Relaxed structures from a DFT study of Mo substituting for Ru at the Σ5 (310)[001] symmetric tilt grain boundary in CsCl-type RuAl

They can include metastable forms and reference structures, such as a clean host or a free molecule. Learned potentials proposed many of the starting structures, and made any amorphous part.

A bicrystal and its third vector (Al78MoRu77), relaxed in r2SCAN:
156
Lattice="8.9491 0 0 0 9.4332 0.0007 0 0.0018 25.0701" pbc="T T T"
Ru 1.492 8.678 0.613
Ru 4.475 8.679 0.612
Ru 7.458 8.678 0.613
Al 0 4.096 0.86
Al 2.983 4.096 0.859
Al 5.966 4.096 0.859
Ru 1.492 5.923 1.695
Ru 4.475 5.923 1.695
Ru 7.458 5.923 1.695
Al 0 0.981 1.962
Al 2.983 0.98 1.961
Al 5.966 0.98 1.961
Ru 1.492 2.96 2.538
Ru 4.475 2.96 2.537
Ru 7.457 2.96 2.538
Al 0 7.751 2.634
Al 2.983 7.751 2.633
Al 5.967 7.751 2.633
Al 0 4.804 3.625
Al 2.983 4.803 3.625
Al 5.967 4.803 3.625
Ru 1.491 0.103 3.688
Ru 4.475 0.103 3.686
Ru 7.458 0.103 3.688
Al 0.001 2.034 4.538
Al 2.985 2.033 4.538
Al 5.965 2.033 4.538
Ru 1.491 6.714 4.485
Ru 4.474 6.713 4.484
Ru 7.458 6.714 4.485
Ru 1.492 3.872 5.495
Ru 4.475 3.874 5.493
Ru 7.459 3.872 5.495
Al 0 8.547 5.552
Al 2.985 8.549 5.551
Al 5.965 8.549 5.551
Ru 1.493 1.041 6.428
Ru 4.476 1.042 6.428
Ru 7.459 1.041 6.427
Al 0.001 5.799 6.372
Al 2.985 5.8 6.37
Al 5.966 5.8 6.37
Al 0.002 2.887 7.398
Al 2.984 2.888 7.393
Al 5.969 2.888 7.393
Ru 1.494 7.626 7.418
Ru 4.476 7.627 7.417
Ru 7.457 7.626 7.418
Ru 1.495 4.828 8.24
Ru 4.477 4.824 8.237
Ru 7.458 4.828 8.24
Al 0.002 0.121 8.299
Al 2.987 0.125 8.303
Al 5.966 0.125 8.304
Al 0.002 6.609 9.306
Al 2.992 6.606 9.304
Al 5.961 6.606 9.303
Ru 1.498 1.994 9.368
Ru 4.477 1.987 9.352
Ru 7.456 1.994 9.369
Al 2.988 3.949 10.013
Al 5.965 3.95 10.013
Al 0.003 3.955 10.012
Ru 1.506 8.479 10.182
Ru 4.477 8.488 10.19
Ru 7.447 8.479 10.182
Al 0.003 0.768 10.977
Al 2.991 0.822 11.029
Al 5.963 0.822 11.029
Ru 1.498 5.615 11.349
Ru 7.455 5.614 11.349
Ru 4.476 5.606 11.358
Al 0.002 7.668 11.954
Al 2.992 7.655 11.967
Al 5.962 7.654 11.967
Ru 2.948 2.931 12.216
Ru 6.003 2.931 12.216
Mo 0.003 2.864 12.401
Ru 1.483 0.719 13.126
Ru 7.472 0.718 13.127
Ru 4.477 0.752 13.149
Al 2.988 5.348 13.4
Al 5.966 5.348 13.4
Al 0.003 5.423 13.418
Ru 4.476 3.514 14.223
Ru 1.487 3.552 14.281
Ru 7.466 3.552 14.28
Al 0.002 8.44 14.496
Al 3.001 8.451 14.5
Al 5.953 8.451 14.499
Ru 1.506 6.478 15.105
Ru 4.477 6.474 15.103
Ru 7.448 6.479 15.104
Al 0.002 1.677 15.175
Al 2.993 1.682 15.157
Al 5.961 1.682 15.156
Al 0.002 4.648 16.193
Al 3.005 4.633 16.187
Al 5.949 4.633 16.186
Ru 1.496 9.334 16.221
Ru 4.477 9.333 16.235
Ru 7.458 9.334 16.221
Ru 1.494 2.719 17.031
Ru 4.477 2.715 17.033
Ru 7.459 2.719 17.03
Al 0.002 7.406 17.089
Al 2.986 7.408 17.094
Al 5.967 7.408 17.094
Al 0.002 0.882 18.091
Al 2.982 0.883 18.095
Al 5.97 0.883 18.095
Ru 1.497 5.561 18.051
Ru 4.476 5.564 18.057
Ru 7.455 5.561 18.051
Al 0.001 3.638 18.92
Al 2.984 3.632 18.924
Al 5.967 3.632 18.924
Ru 1.49 8.394 18.978
Ru 4.475 8.394 18.98
Ru 7.46 8.394 18.979
Al 0.001 6.545 19.946
Ru 1.488 1.806 19.964
Ru 4.475 1.805 19.963
Ru 7.462 1.806 19.964
Al 2.982 6.55 19.951
Al 5.968 6.55 19.951
Ru 1.492 4.609 20.796
Ru 4.475 4.609 20.794
Ru 7.457 4.609 20.796
Al 0 9.31 20.854
Al 2.982 9.312 20.852
Al 5.967 9.312 20.852
Al 0 2.828 21.854
Al 2.983 2.825 21.85
Al 5.966 2.825 21.85
Ru 1.492 7.446 21.914
Ru 4.475 7.446 21.914
Ru 7.458 7.445 21.914
Al 0 5.483 22.568
Al 2.984 5.482 22.568
Al 5.965 5.482 22.568
Ru 1.492 0.953 22.734
Ru 4.475 0.952 22.735
Ru 7.458 0.953 22.734
Al 0 8.633 23.565
Al 2.982 8.633 23.565
Al 5.967 8.633 23.565
Ru 1.492 3.815 23.903
Ru 4.475 3.814 23.903
Ru 7.458 3.815 23.903
Al 0 1.783 24.509
Al 2.983 1.783 24.509
Al 5.966 1.783 24.509
Ru 0 6.539 24.765
Ru 2.983 6.54 24.765
Ru 5.966 6.54 24.765
